Relaxed structures: Ti3Mo3Ge2Si

Films of Ti3Mo3Ge2Si with (10-10) faces were cut to different thicknesses. Each has the bulk's composition, and bare surfaces. Indices refer to the conventional cell of the ordered crystal (P-62m). The in-plane lattice was held at the bulk's, and all atoms relaxed.

Ti3Mo3Ge2Si (P-62m), relaxed in r2SCAN:
{"group": "P-62m", "cell": {"a": 6.993, "c": 3.273}, "sites": [["Ge", "2d", "1/3", "2/3", 0.5], ["Mo", "3g", 0, 0.7397, 0.5], ["Si", "1a", 0, 0, 0], ["Ti", "3f", 0, 0.382, 0]]}

Ti3Mo3Ge2Si (P-62m), relaxed in PBEsol:
{"group": "P-62m", "cell": {"a": 6.956, "c": 3.246}, "sites": [["Ge", "2d", "1/3", "2/3", 0.5], ["Mo", "3g", 0, 0.7391, 0.5], ["Si", "1a", 0, 0, 0], ["Ti", "3f", 0, 0.3829, 0]]}

The (10-10) surface of Ti3Mo3Ge2Si (P-62m), 6.0 Å film, relaxed in r2SCAN:
9
Lattice="6.9929 0 0 0 3.2735 0 0 0 17.6129" pbc="T T F"
Ti 4.859 0 6.711
Ge 0.067 1.637 6.682
Mo 2.548 1.637 7.241
Ti 0.798 0 8.806
Si 3.429 0 8.806
Mo 5.3 1.637 8.806
Mo 2.548 1.637 10.372
Ti 4.859 0 10.902
Ge 0.067 1.637 10.931

The (10-10) surface of Ti3Mo3Ge2Si (P-62m), 6.0 Å film, relaxed in PBEsol:
9
Lattice="6.9559 0 0 0 3.2461 0 0 0 17.6129" pbc="T T F"
Ti 4.82 0 6.715
Ge 0.064 1.623 6.681
Mo 2.535 1.623 7.253
Ti 0.796 0 8.806
Si 3.425 0 8.806
Mo 5.287 1.623 8.806
Mo 2.535 1.623 10.36
Ti 4.82 0 10.898
Ge 0.064 1.623 10.932

The (10-10) surface of Ti3Mo3Ge2Si (P-62m), 12.0 Å film, relaxed in r2SCAN:
18
Lattice="6.9929 0 0 0 3.2735 0 0 0 23.637" pbc="T T F"
Ti 4.834 0 6.685
Ge 0.102 1.637 6.747
Mo 2.58 1.637 7.182
Si 3.457 0 8.805
Mo 5.302 1.637 8.756
Ti 0.807 0 8.884
Mo 2.574 1.637 10.348
Ge 6.968 1.637 10.831
Ti 4.845 0 11.114
Ti 1.348 0 12.523
Ge 3.472 1.637 12.806
Mo 6.07 1.637 13.289
Ti 4.303 0 14.753
Si 6.953 0 14.832
Mo 1.806 1.637 14.881
Mo 6.076 1.637 16.455
Ge 3.598 1.637 16.89
Ti 1.338 0 16.952

The (10-10) surface of Ti3Mo3Ge2Si (P-62m), 12.0 Å film, relaxed in PBEsol:
18
Lattice="6.9559 0 0 0 3.2461 0 0 0 23.637" pbc="T T F"
Ti 4.797 0 6.713
Ge 0.098 1.623 6.762
Mo 2.567 1.623 7.21
Si 3.444 0 8.831
Mo 5.283 1.623 8.771
Ti 0.8 0 8.891
Mo 2.556 1.623 10.363
Ge 6.932 1.623 10.834
Ti 4.826 0 11.13
Ti 1.348 0 12.507
Ge 3.454 1.623 12.803
Mo 6.034 1.623 13.274
Ti 4.278 0 14.746
Si 6.922 0 14.806
Mo 1.805 1.623 14.866
Mo 6.045 1.623 16.427
Ti 1.319 0 16.924
Ge 3.576 1.623 16.875

The (10-10) surface of Ti3Mo3Ge2Si (P-62m), 18.1 Å film, relaxed in r2SCAN:
27
Lattice="6.9929 0 0 0 3.2735 0 0 0 29.661" pbc="T T F"
Ti 4.853 0 6.669
Ge 0.123 1.637 6.73
Mo 2.6 1.637 7.161
Mo 5.32 1.637 8.737
Si 3.474 0 8.783
Ti 0.83 0 8.868
Mo 2.583 1.637 10.329
Ge 6.973 1.637 10.818
Ti 4.836 0 11.093
Ti 1.317 0 12.514
Ge 3.47 1.637 12.812
Mo 6.056 1.637 13.257
Ti 4.281 0 14.83
Si 6.961 0 14.83
Mo 1.788 1.637 14.83
Mo 6.056 1.637 16.404
Ge 3.47 1.637 16.849
Ti 1.317 0 17.147
Ti 4.836 0 18.568
Ge 6.973 1.637 18.843
Mo 2.583 1.637 19.332
Ti 0.83 0 20.793
Si 3.474 0 20.878
Mo 5.32 1.637 20.924
Mo 2.6 1.637 22.5
Ge 0.123 1.637 22.931
Ti 4.853 0 22.992

The (10-10) surface of Ti3Mo3Ge2Si (P-62m), 18.1 Å film, relaxed in PBEsol:
27
Lattice="6.9559 0 0 0 3.2461 0 0 0 29.661" pbc="T T F"
Ti 4.815 0 6.712
Ge 0.119 1.623 6.764
Mo 2.586 1.623 7.205
Si 3.461 0 8.824
Mo 5.3 1.623 8.767
Ti 0.824 0 8.894
Mo 2.566 1.623 10.358
Ge 6.936 1.623 10.837
Ti 4.816 0 11.123
Ti 1.314 0 12.52
Ge 3.452 1.623 12.823
Mo 6.023 1.623 13.262
Ti 4.252 0 14.83
Si 6.925 0 14.83
Mo 1.782 1.623 14.83
Mo 6.023 1.623 16.399
Ge 3.452 1.623 16.838
Ti 1.314 0 17.141
Ti 4.816 0 18.538
Ge 6.936 1.623 18.824
Mo 2.566 1.623 19.303
Ti 0.824 0 20.767
Si 3.461 0 20.837
Mo 5.3 1.623 20.894
Mo 2.586 1.623 22.456
Ti 4.815 0 22.949
Ge 0.119 1.623 22.897
